Relaxed point defects in SrPd2In (Pna21)

Each is one defect in a periodic cell, named by the atoms that it adds and removes. Nearby atoms may have rearranged, and its site needn't be the most stable one. Unless it was free, the lattice is the bulk crystal's, which may come from another functional.

One Sr vacancy (In12Pd24Sr11), relaxed in r2SCAN+rVV10:
47
Lattice="0 -6.3669 7.2712 -7.609 -6.3669 0 0 -12.7338 -7.2712" pbc="T T T"
In -1.028 -14.871 -5.735
Sr -3.967 -16.775 -5.079
Pd -6.506 -14.895 -4.169
Pd -2.818 -13.762 -4.137
Pd -5.113 -19.007 -3.255
Pd -5.185 -12.579 -3.251
Pd -1.356 -9.699 -3.252
Pd -1.328 -16.056 -3.24
In -6.568 -16.879 -2.346
In -2.71 -18.233 -2.226
In -2.75 -11.854 -2.188
In -6.558 -10.429 -2.175
Sr -7.546 -20.018 -1.555
Sr -7.51 -13.675 -1.453
Sr -3.694 -8.641 -1.456
Sr -3.727 -15.075 -1.447
Pd -4.939 -18.107 -0.58
Pd -4.808 -5.343 -0.583
Pd -1.076 -16.947 -0.548
Pd -4.947 -11.773 -0.513
Pd -1.087 -10.568 -0.544
Pd -1.159 -4.085 -0.474
Pd -6.255 -22.152 0.341
Pd -2.486 -19.192 0.402
Pd -6.274 -15.831 0.376
Pd -2.47 -12.929 0.373
Pd -6.299 -9.412 0.397
Pd -2.474 -6.492 0.383
In -4.924 -19.972 1.381
In -1.036 -15.144 1.44
In -4.893 -13.657 1.431
In -1.081 -8.669 1.416
In -5.022 -7.16 1.404
Sr -3.846 -16.854 2.178
Sr -0.131 -11.863 2.181
Sr -3.919 -10.428 2.163
Sr -0.118 -5.461 2.173
Pd -6.502 -14.943 3.116
Pd -2.657 -13.739 3.084
Pd -6.408 -8.639 3.123
Pd -2.737 -7.351 3.052
Pd -5.105 -12.624 4.007
Pd -1.334 -9.639 4.018
In -2.649 -11.832 5.026
In -6.491 -10.462 5.054
Sr -3.686 -8.641 5.819
Sr -7.474 -13.568 5.907

One Pd vacancy (In12Pd23Sr12), relaxed in r2SCAN+rVV10:
47
Lattice="0 -6.3669 7.2712 -7.609 -6.3669 0 0 -12.7338 -7.2712" pbc="T T T"
Sr -3.886 -16.842 -5.101
Sr -0.138 -11.88 -5.071
Pd -2.757 -13.759 -4.164
Pd -5.146 -18.954 -3.253
Pd -5.11 -12.523 -3.267
Pd -1.31 -9.668 -3.254
Pd -1.337 -16.061 -3.239
In -2.726 -18.216 -2.18
In -6.534 -16.846 -2.2
In -2.677 -11.872 -2.208
In -6.518 -10.418 -2.211
Sr -7.491 -13.629 -1.553
Sr -3.68 -8.657 -1.454
Sr -7.483 -20.029 -1.424
Sr -3.654 -15.034 -1.413
Pd -4.933 -18.145 -0.49
Pd -1.098 -16.909 -0.502
Pd -4.891 -11.741 -0.538
Pd -1.117 -10.509 -0.541
Pd -4.928 -5.39 -0.534
Pd -1.104 -4.161 -0.535
Pd -6.271 -15.736 0.338
Pd -6.281 -22.182 0.409
Pd -2.51 -19.248 0.415
Pd -2.443 -12.859 0.396
Pd -6.276 -9.419 0.384
Pd -2.471 -6.484 0.367
In -4.874 -13.612 1.425
In -1.097 -8.625 1.399
In -4.897 -7.254 1.423
In -1.097 -2.308 1.442
In -5.02 -20.046 1.514
In -1.018 -15.017 1.481
Sr -3.908 -16.81 2.165
Sr -0.118 -11.76 2.16
Sr -3.917 -10.424 2.191
Sr -0.098 -5.482 2.171
Pd -6.509 -14.926 3.08
Pd -2.66 -13.709 3.113
Pd -6.501 -8.567 3.112
Pd -2.699 -7.334 3.11
Pd -5.129 -12.621 4.018
Pd -1.342 -9.651 4.017
In -6.517 -10.452 5.048
In -2.716 -11.827 5.054
Sr -7.51 -13.622 5.831
Sr -3.7 -8.654 5.858

One In vacancy (In11Pd24Sr12), relaxed in r2SCAN+rVV10:
47
Lattice="0 -6.3669 7.2712 -7.609 -6.3669 0 0 -12.7338 -7.2712" pbc="T T T"
Sr -3.967 -16.667 -5.099
Sr -0.095 -11.828 -5.126
Pd -6.399 -14.9 -4.24
Pd -2.781 -13.676 -4.206
Pd -5.131 -18.977 -3.275
Pd -1.35 -16.024 -3.269
Pd -1.308 -9.678 -3.279
Pd -5.139 -12.672 -3.219
In -6.482 -16.797 -2.261
In -2.703 -18.205 -2.245
In -2.716 -11.841 -2.218
In -6.524 -10.476 -2.204
Sr -7.529 -19.997 -1.503
Sr -7.528 -13.648 -1.486
Sr -3.702 -8.667 -1.465
Sr -3.688 -15.027 -1.43
Pd -4.841 -18.066 -0.577
Pd -1.064 -10.55 -0.562
Pd -1.155 -16.874 -0.536
Pd -4.915 -11.772 -0.511
Pd -4.921 -5.37 -0.517
Pd -1.129 -4.139 -0.513
Pd -6.344 -22.195 0.373
Pd -2.471 -19.209 0.395
Pd -6.256 -15.799 0.368
Pd -2.45 -12.831 0.395
Pd -6.277 -9.424 0.385
Pd -2.47 -6.507 0.387
In -1.09 -14.994 1.438
In -1.081 -8.693 1.418
In -4.88 -7.244 1.43
In -1.099 -2.266 1.444
In -4.868 -13.651 1.454
Sr -7.54 -18.267 2.107
Sr -3.9 -16.93 2.156
Sr -3.905 -10.45 2.204
Sr -0.116 -5.481 2.167
Pd -6.493 -14.98 3.101
Pd -2.678 -13.686 3.128
Pd -6.488 -8.587 3.094
Pd -2.685 -7.386 3.118
Pd -5.152 -12.622 4.035
Pd -1.333 -9.703 4.019
In -2.732 -11.823 5.085
In -6.536 -10.448 5.056
Sr -7.532 -13.655 5.812
Sr -3.76 -8.587 5.935
